Relaxed structures from a DFT study of interstitial H near the interface of pseudomorphic Al0.25Ga0.75N on GaN(0001)

They can include metastable forms and reference structures, such as a clean host or a free molecule. Learned potentials proposed many of the starting structures, and made any amorphous part.

A periodic cell (Al40Ga280HN320, net moment 1 μB), relaxed in HSE06:
641
Lattice="12.7344 11.0283 0 -12.7344 11.0283 0 0 0 25.7721" pbc="T T T"
N -0.001 1.841 0.712
N -4.779 4.595 0.712
N -1.59 4.596 0.712
N 1.589 4.594 0.713
N 4.774 4.59 0.713
N 6.35 7.343 0.688
N -6.368 7.353 0.667
N -3.185 7.355 0.712
N -0.003 7.353 0.667
N 3.178 7.354 0.713
N -11.142 10.108 0.712
N -7.962 10.108 0.712
N -4.775 10.108 0.712
N -1.595 10.108 0.712
N 1.592 10.108 0.712
N 4.77 10.11 0.711
N 7.958 10.126 0.728
N 11.14 10.109 0.711
N -9.553 12.864 0.667
N -6.369 12.867 0.712
N -3.185 12.865 0.667
N -0.001 12.867 0.712
N 3.182 12.867 0.667
N 6.364 12.873 0.712
N 9.551 12.871 0.668
N -4.778 15.62 0.711
N -1.589 15.618 0.712
N 1.589 15.622 0.712
N 4.775 15.624 0.712
N -3.17 18.373 0.728
N 0.003 18.38 0.668
N 3.184 18.383 0.711
Ga -3.184 3.674 1.336
Ga -0.002 3.676 1.349
Ga 3.181 3.667 1.336
Ga -4.781 6.437 1.336
Ga -1.589 6.437 1.335
Ga 1.582 6.436 1.336
Ga 4.762 6.426 1.345
Ga -9.552 9.19 1.349
Ga -6.368 9.185 1.335
Ga -3.185 9.19 1.349
Ga -0.002 9.185 1.336
Ga 3.181 9.19 1.349
Ga 6.359 9.19 1.346
Ga -11.14 11.949 1.335
Ga -7.965 11.949 1.335
Ga -4.772 11.95 1.335
Ga -1.598 11.949 1.335
Ga 1.596 11.95 1.335
Ga 4.769 11.952 1.336
Ga 7.962 11.967 1.343
Ga 11.137 11.951 1.336
Ga -6.369 14.703 1.349
Ga -3.184 14.697 1.336
Ga 0 14.701 1.349
Ga 3.182 14.699 1.336
Ga 6.365 14.708 1.349
Ga -4.78 17.456 1.346
Ga -1.574 17.456 1.343
Ga 1.589 17.464 1.336
Ga 4.779 17.465 1.335
Ga -0.001 20.213 1.336
Ga 9.554 9.193 1.355
N -3.185 3.675 3.294
N -0.001 3.676 3.302
N 3.182 3.673 3.294
N -4.779 6.435 3.293
N -1.592 6.435 3.293
N 1.588 6.434 3.294
N 4.772 6.432 3.3
N -9.552 9.19 3.301
N -6.368 9.188 3.293
N -3.185 9.19 3.301
N -0.001 9.188 3.293
N 3.182 9.19 3.302
N 6.364 9.189 3.3
N 9.55 9.191 3.306
N -11.143 11.948 3.293
N -7.962 11.948 3.293
N -4.775 11.948 3.293
N -1.595 11.948 3.293
N 1.593 11.948 3.293
N 4.772 11.949 3.294
N 11.139 11.949 3.294
N 7.959 11.953 3.299
N -6.369 14.704 3.302
N -3.185 14.702 3.294
N -0.001 14.703 3.302
N 3.182 14.702 3.293
N 6.366 14.706 3.302
N -4.778 17.461 3.3
N -1.588 17.46 3.299
N 1.59 17.462 3.294
N 4.776 17.463 3.293
N -0.001 20.216 3.294
Ga -0.001 1.837 3.93
Ga -4.776 4.596 3.931
Ga -1.594 4.597 3.931
Ga 1.591 4.596 3.931
Ga 4.772 4.593 3.934
Ga -6.368 7.352 3.934
Ga -3.185 7.351 3.93
Ga -0.002 7.353 3.934
Ga 3.18 7.352 3.934
Ga 6.364 7.351 3.936
Ga -11.145 10.11 3.93
Ga -7.959 10.11 3.93
Ga -4.778 10.11 3.93
Ga -1.592 10.11 3.93
Ga 1.589 10.11 3.931
Ga 4.773 10.111 3.934
Ga 7.957 10.112 3.932
Ga 11.143 10.111 3.933
Ga -9.553 12.865 3.934
Ga -6.369 12.865 3.93
Ga -3.185 12.866 3.934
Ga -0.001 12.864 3.93
Ga 3.182 12.867 3.934
Ga 6.365 12.867 3.933
Ga 9.551 12.868 3.936
Ga -4.776 15.621 3.934
Ga -1.593 15.621 3.933
Ga 1.592 15.624 3.931
Ga 4.773 15.625 3.931
Ga -3.183 18.378 3.932
Ga 0.001 18.381 3.936
Ga 3.183 18.38 3.931
N -0.001 1.838 5.887
N -4.776 4.595 5.888
N -1.593 4.596 5.888
N 1.591 4.595 5.888
N 4.774 4.594 5.889
N -6.368 7.352 5.889
N -3.185 7.352 5.887
N -0.001 7.352 5.889
N 3.181 7.352 5.889
N 6.365 7.352 5.89
N -11.144 10.109 5.887
N -7.96 10.109 5.887
N -4.777 10.109 5.887
N -1.593 10.109 5.887
N 1.59 10.109 5.888
N 4.774 10.11 5.889
N 7.957 10.11 5.889
N 11.142 10.11 5.889
N -9.552 12.866 5.889
N -6.369 12.866 5.887
N -3.185 12.866 5.889
N -0.001 12.866 5.887
N 3.182 12.866 5.889
N 6.365 12.867 5.889
N 9.55 12.867 5.891
N -4.776 15.623 5.889
N -1.593 15.623 5.889
N 1.591 15.624 5.888
N 4.774 15.624 5.887
N -3.184 18.38 5.889
N -0.001 18.381 5.891
N 3.182 18.38 5.888
Ga -3.185 3.677 6.524
Ga -0.001 3.676 6.523
Ga 3.182 3.676 6.524
Ga -4.776 6.433 6.524
Ga -1.594 6.433 6.524
Ga 1.59 6.433 6.525
Ga 4.773 6.433 6.525
Ga -9.552 9.19 6.523
Ga -6.368 9.191 6.523
Ga -3.185 9.19 6.523
Ga -0.001 9.191 6.524
Ga 3.182 9.191 6.525
Ga 6.366 9.191 6.524
Ga 9.55 9.19 6.524
Ga -11.144 11.947 6.524
Ga -7.96 11.947 6.524
Ga -4.777 11.947 6.524
Ga -1.593 11.947 6.524
Ga 1.59 11.947 6.524
Ga 4.774 11.948 6.525
Ga 7.957 11.948 6.524
Ga 11.142 11.947 6.525
Ga -6.369 14.704 6.525
Ga -3.185 14.704 6.525
Ga -0.001 14.704 6.524
Ga 3.182 14.705 6.524
Ga 6.366 14.705 6.524
Ga -4.776 17.461 6.524
Ga -1.593 17.461 6.524
Ga 1.591 17.461 6.524
Ga 4.774 17.461 6.524
Ga -0.001 20.219 6.525
N -3.185 3.677 8.48
N -0.001 3.676 8.482
N 3.182 3.676 8.48
N -4.776 6.433 8.479
N -1.593 6.433 8.479
N 1.59 6.433 8.48
N 4.774 6.433 8.48
N -9.552 9.19 8.482
N -6.368 9.191 8.479
N -3.185 9.19 8.481
N -0.001 9.191 8.479
N 3.182 9.19 8.483
N 6.366 9.191 8.48
N 9.55 9.19 8.482
N -11.144 11.947 8.479
N -7.96 11.947 8.479
N -4.777 11.947 8.479
N -1.593 11.947 8.479
N 1.59 11.947 8.479
N 4.774 11.947 8.48
N 7.957 11.947 8.48
N 11.142 11.947 8.48
N -6.368 14.704 8.482
N -3.185 14.704 8.48
N -0.001 14.704 8.482
N 3.182 14.705 8.479
N 6.366 14.705 8.482
N -4.776 17.461 8.48
N -1.593 17.461 8.48
N 1.591 17.461 8.48
N 4.774 17.461 8.479
N -0.001 20.219 8.48
Ga -0.001 1.837 9.117
Ga -4.776 4.596 9.117
Ga -1.594 4.596 9.116
Ga 1.591 4.596 9.117
Ga 4.773 4.596 9.117
Ga -6.368 7.352 9.114
Ga -3.185 7.351 9.116
Ga -0.001 7.352 9.114
Ga 3.182 7.351 9.117
Ga 6.366 7.352 9.114
Ga -11.145 10.11 9.116
Ga -7.959 10.11 9.116
Ga -4.778 10.11 9.116
Ga -1.592 10.11 9.116
Ga 1.589 10.11 9.117
Ga 4.775 10.11 9.117
Ga 7.957 10.11 9.116
Ga 11.143 10.11 9.117
Ga -9.552 12.866 9.114
Ga -6.368 12.865 9.116
Ga -3.185 12.866 9.114
Ga -0.001 12.865 9.116
Ga 3.182 12.866 9.114
Ga 6.366 12.865 9.117
Ga 9.55 12.867 9.114
Ga -4.775 15.624 9.117
Ga -1.594 15.624 9.117
Ga 1.592 15.624 9.117
Ga 4.773 15.624 9.116
Ga -3.185 18.379 9.116
Ga -0.001 18.38 9.114
Ga 3.183 18.379 9.116
N -0.001 1.836 11.073
N -4.774 4.597 11.073
N -1.595 4.597 11.073
N 1.593 4.596 11.073
N 4.772 4.596 11.073
N -3.185 7.35 11.073
N 3.182 7.349 11.073
N -6.368 7.352 11.068
N -0.001 7.352 11.068
N 6.366 7.352 11.068
N -11.146 10.111 11.073
N -7.958 10.111 11.073
N -4.779 10.111 11.073
N -1.591 10.111 11.073
N 1.588 10.111 11.073
N 4.777 10.111 11.073
N 7.955 10.111 11.073
N 11.144 10.111 11.073
N -9.552 12.866 11.068
N -6.368 12.863 11.073
N -3.185 12.866 11.068
N -0.001 12.864 11.073
N 3.182 12.866 11.068
N 6.366 12.864 11.073
N 9.55 12.867 11.068
N -4.774 15.625 11.073
N -1.595 15.625 11.073
N 1.593 15.625 11.073
N 4.772 15.625 11.073
N -3.185 18.378 11.073
N -0.001 18.381 11.068
N 3.183 18.378 11.073
Ga -3.185 3.674 11.711
Ga -0.001 3.676 11.7
Ga 3.182 3.674 11.711
Ga -4.779 6.434 11.711
Ga -1.591 6.435 11.711
Ga 1.588 6.434 11.711
Ga 4.776 6.434 11.711
Ga -9.552 9.19 11.7
Ga -6.368 9.188 11.711
Ga -3.185 9.19 11.7
Ga -0.001 9.188 11.711
Ga 3.182 9.19 11.7
Ga 6.366 9.188 11.711
Ga 9.55 9.19 11.7
Ga -11.142 11.949 11.711
Ga -7.962 11.948 11.711
Ga -4.775 11.948 11.711
Ga -1.595 11.948 11.711
Ga 1.593 11.949 11.711
Ga 4.772 11.949 11.711
Ga 7.96 11.949 11.711
Ga 11.139 11.949 11.711
Ga -6.368 14.704 11.7
Ga -3.185 14.702 11.711
Ga -0.001 14.704 11.7
Ga 3.182 14.702 11.711
Ga 6.366 14.705 11.7
Ga -4.779 17.463 11.711
Ga -1.591 17.463 11.711
Ga 1.589 17.463 11.711
Ga 4.776 17.463 11.711
Ga -0.001 20.216 11.711
N -0.001 3.676 13.648
N -9.552 9.19 13.648
N -3.185 9.19 13.648
N 3.182 9.19 13.648
N 9.55 9.191 13.648
N -6.368 14.704 13.648
N -0.001 14.704 13.648
N 6.366 14.705 13.648
N -3.185 3.642 13.672
N 3.182 3.641 13.672
N -4.807 6.451 13.672
N -1.563 6.451 13.672
N 1.56 6.451 13.672
N 4.804 6.451 13.671
N -6.368 9.156 13.672
N -0.001 9.156 13.672
N 6.366 9.156 13.671
N -11.114 11.965 13.672
N -7.99 11.965 13.672
N -4.746 11.964 13.672
N -1.623 11.965 13.672
N 1.621 11.965 13.672
N 4.744 11.965 13.672
N 7.988 11.965 13.671
N 11.111 11.965 13.672
N -3.185 14.669 13.672
N 3.182 14.67 13.672
N -4.807 17.479 13.671
N -1.563 17.479 13.671
N 1.561 17.479 13.672
N 4.804 17.479 13.672
N -0.001 20.184 13.672
Ga -0.001 1.84 14.288
Ga -4.778 4.594 14.289
Ga -1.591 4.594 14.289
Ga 1.589 4.594 14.289
Ga 4.776 4.594 14.288
Al -6.368 7.352 14.275
Ga -3.185 7.354 14.289
Al -0.001 7.352 14.275
Ga 3.182 7.354 14.288
Al 6.366 7.352 14.274
Ga -11.142 10.109 14.288
Ga -7.962 10.108 14.289
Ga -4.775 10.108 14.288
Ga -1.595 10.108 14.288
Ga 1.592 10.108 14.288
Ga 4.772 10.109 14.288
Ga 7.959 10.109 14.288
Ga 11.14 10.109 14.288
Al -9.552 12.866 14.274
Ga -6.368 12.868 14.288
Al -3.185 12.866 14.274
Ga -0.001 12.868 14.288
Al 3.182 12.867 14.274
Ga 6.366 12.868 14.288
Al 9.55 12.867 14.274
Ga -4.778 15.622 14.288
Ga -1.591 15.622 14.288
Ga 1.589 15.623 14.288
Ga 4.776 15.623 14.289
Ga -3.185 18.382 14.288
Al -0.001 18.381 14.274
Ga 3.183 18.382 14.289
N -0.001 1.874 16.245
N -4.807 4.578 16.245
N -1.562 4.578 16.245
N 1.561 4.578 16.245
N 4.804 4.577 16.244
N -6.368 7.352 16.17
N -3.185 7.387 16.245
N -0.001 7.352 16.17
N 3.182 7.387 16.244
N 6.366 7.352 16.169
N -11.113 10.092 16.244
N -7.99 10.092 16.245
N -4.746 10.092 16.245
N -1.623 10.092 16.245
N 1.621 10.092 16.244
N 4.743 10.092 16.244
N 7.988 10.092 16.244
N 11.112 10.092 16.244
N -9.552 12.866 16.17
N -6.368 12.901 16.244
N -3.185 12.866 16.169
N -0.001 12.901 16.245
N 3.182 12.867 16.169
N 6.366 12.902 16.244
N 9.55 12.867 16.169
N -4.807 15.605 16.244
N -1.562 15.606 16.244
N 1.56 15.606 16.245
N 4.804 15.606 16.245
N -3.184 18.415 16.244
N -0.001 18.381 16.169
N 3.183 18.416 16.245
Ga -3.185 3.668 16.848
Al -0.001 3.676 16.844
Ga 3.183 3.668 16.848
Ga -4.784 6.437 16.848
Ga -1.586 6.437 16.849
Ga 1.584 6.437 16.848
Ga 4.781 6.437 16.847
Al -9.552 9.19 16.844
Ga -6.368 9.182 16.848
Al -3.185 9.19 16.844
Ga -0.001 9.182 16.848
Al 3.182 9.19 16.843
Ga 6.366 9.182 16.846
Al 9.55 9.191 16.842
Ga -11.136 11.952 16.848
Ga -7.967 11.951 16.848
Ga -4.769 11.951 16.848
Ga -1.6 11.951 16.848
Ga 1.598 11.952 16.848
Ga 4.767 11.952 16.847
Ga 7.965 11.952 16.847
Ga 11.134 11.952 16.847
Al -6.369 14.704 16.843
Ga -3.184 14.696 16.847
Al -0.001 14.704 16.844
Ga 3.182 14.696 16.848
Al 6.366 14.705 16.844
Ga -4.784 17.465 16.846
Ga -1.585 17.465 16.847
Ga 1.583 17.466 16.848
Ga 4.781 17.466 16.848
Ga -0.001 20.21 16.847
N -0.001 3.677 18.737
N -9.552 9.19 18.736
N -3.185 9.19 18.737
N 3.181 9.19 18.735
N 9.55 9.191 18.734
N -6.369 14.704 18.735
N -0.001 14.705 18.736
N 6.366 14.705 18.737
N -3.185 3.639 18.805
N 3.183 3.639 18.806
N -4.809 6.452 18.806
N -1.56 6.452 18.806
N 1.559 6.452 18.806
N 4.806 6.452 18.803
N -6.368 9.153 18.805
N -0.001 9.153 18.805
N 6.365 9.154 18.803
N -11.111 11.966 18.805
N -7.993 11.966 18.805
N -4.744 11.966 18.805
N -1.625 11.966 18.805
N 1.623 11.966 18.805
N 4.741 11.968 18.803
N 7.99 11.967 18.804
N 11.109 11.968 18.804
N -3.184 14.666 18.803
N 3.182 14.668 18.805
N -4.809 17.479 18.803
N -1.56 17.48 18.803
N 1.558 17.48 18.805
N 4.807 17.48 18.806
N 0 20.181 18.804
Ga -0.001 1.846 19.409
Ga -4.783 4.591 19.409
Ga -1.586 4.591 19.41
Ga 1.585 4.592 19.41
Ga 4.782 4.592 19.41
Al -6.368 7.352 19.409
Ga -3.185 7.36 19.41
Al -0.001 7.352 19.409
Ga 3.183 7.36 19.41
Al 6.366 7.352 19.404
Ga -11.137 10.106 19.409
Ga -7.967 10.105 19.409
Ga -4.77 10.105 19.409
Ga -1.6 10.105 19.409
Ga 1.597 10.106 19.409
Ga 4.765 10.107 19.405
Ga 7.965 10.107 19.405
Ga 11.136 10.107 19.405
Al -9.552 12.867 19.409
Ga -6.368 12.874 19.409
Al -3.185 12.866 19.407
Ga -0.001 12.874 19.409
Al 3.182 12.867 19.408
Ga 6.366 12.874 19.409
Al 9.55 12.867 19.408
Ga -4.783 15.617 19.405
Ga -1.586 15.62 19.409
Ga 1.583 15.62 19.409
Ga 4.781 15.62 19.409
Ga -3.184 18.388 19.405
Al -0.001 18.381 19.408
Ga 3.182 18.388 19.409
N -6.368 7.352 21.298
N 0 7.352 21.298
N 6.366 7.353 21.292
N -9.551 12.867 21.298
N -3.184 12.865 21.297
N 3.181 12.868 21.297
N 9.55 12.866 21.298
N -0.002 18.381 21.298
N 0 1.877 21.367
N -4.809 4.576 21.368
N -1.56 4.577 21.368
N 1.559 4.577 21.368
N 4.808 4.578 21.368
N -3.185 7.389 21.368
N 3.184 7.39 21.368
N -11.111 10.091 21.367
N -7.992 10.09 21.367
N -4.744 10.09 21.367
N -1.626 10.09 21.367
N 1.621 10.091 21.367
N 4.737 10.094 21.36
N 7.99 10.092 21.362
N 11.113 10.093 21.361
N -6.369 12.902 21.367
N -0.002 12.904 21.367
N 6.366 12.904 21.367
N -4.809 15.599 21.36
N -1.561 15.605 21.367
N 1.557 15.605 21.367
N 4.806 15.605 21.368
N -3.184 18.418 21.361
N 3.182 18.418 21.368
Ga -3.184 3.668 21.971
Al 0 3.677 21.972
Ga 3.184 3.668 21.972
Ga -4.784 6.437 21.971
Ga -1.585 6.438 21.971
Ga 1.585 6.438 21.972
Ga 4.785 6.439 21.973
Al -9.552 9.19 21.972
Ga -6.368 9.181 21.971
Al -3.185 9.19 21.972
Ga -0.002 9.181 21.971
Al 3.181 9.191 21.971
Ga 6.362 9.185 21.957
Al 9.553 9.193 21.961
Ga -11.136 11.952 21.971
Ga -7.968 11.951 21.971
Ga -4.769 11.951 21.971
Ga -1.6 11.951 21.971
Ga 1.598 11.952 21.971
Ga 4.765 11.953 21.969
Ga 7.965 11.951 21.971
Ga 11.135 11.953 21.97
Al -6.368 14.702 21.971
Ga -3.185 14.694 21.969
Al -0.002 14.705 21.972
Ga 3.182 14.697 21.971
Al 6.366 14.705 21.972
Ga -4.784 17.461 21.957
Ga -1.587 17.466 21.971
Ga 1.582 17.466 21.971
Ga 4.782 17.466 21.971
Ga 0 20.211 21.97
N 9.566 9.2 23.848
N -3.184 3.637 23.928
N 3.184 3.638 23.929
N 0 3.678 23.866
N -4.811 6.453 23.928
N -1.558 6.453 23.928
N 1.559 6.454 23.929
N 4.816 6.458 23.931
N -9.551 9.19 23.865
N -6.368 9.15 23.928
N -3.185 9.19 23.866
N -0.003 9.15 23.928
N 3.178 9.192 23.865
N 6.344 9.165 23.905
N -11.109 11.968 23.928
N -7.995 11.965 23.928
N -4.742 11.966 23.928
N -1.626 11.965 23.928
N 1.624 11.968 23.928
N 4.737 11.973 23.927
N 7.992 11.967 23.929
N 11.109 11.971 23.928
N -6.37 14.699 23.865
N -3.182 14.659 23.927
N -0.002 14.705 23.866
N 3.181 14.667 23.928
N 6.366 14.705 23.866
N -4.809 17.456 23.905
N -1.56 17.482 23.929
N 1.556 17.482 23.928
N 4.808 17.481 23.928
N 0.002 20.18 23.928
Ga 0 1.845 24.53
Ga -4.781 4.593 24.53
Ga -1.588 4.593 24.53
Ga 1.588 4.594 24.531
Ga 4.782 4.596 24.53
Al -6.368 7.352 24.539
Ga -3.185 7.357 24.53
Al 0 7.352 24.539
Ga 3.187 7.358 24.53
Al 6.383 7.362 24.539
Ga -11.137 10.108 24.53
Ga -7.964 10.106 24.53
Ga -4.772 10.106 24.53
Ga -1.598 10.106 24.53
Ga 1.592 10.107 24.53
Ga 4.761 10.113 24.527
Ga 7.961 10.101 24.524
Ga 11.143 10.11 24.527
Al -9.551 12.867 24.539
Ga -6.369 12.869 24.53
Al -3.184 12.863 24.539
Ga -0.002 12.871 24.53
Al 3.18 12.869 24.539
Ga 6.366 12.871 24.53
Al 9.55 12.866 24.539
Ga -4.78 15.611 24.526
Ga -1.589 15.621 24.53
Ga 1.585 15.622 24.53
Ga 4.778 15.621 24.53
Ga -3.191 18.388 24.524
Al -0.002 18.381 24.539
Ga 3.182 18.385 24.53
H 7.927 8.253 25.426
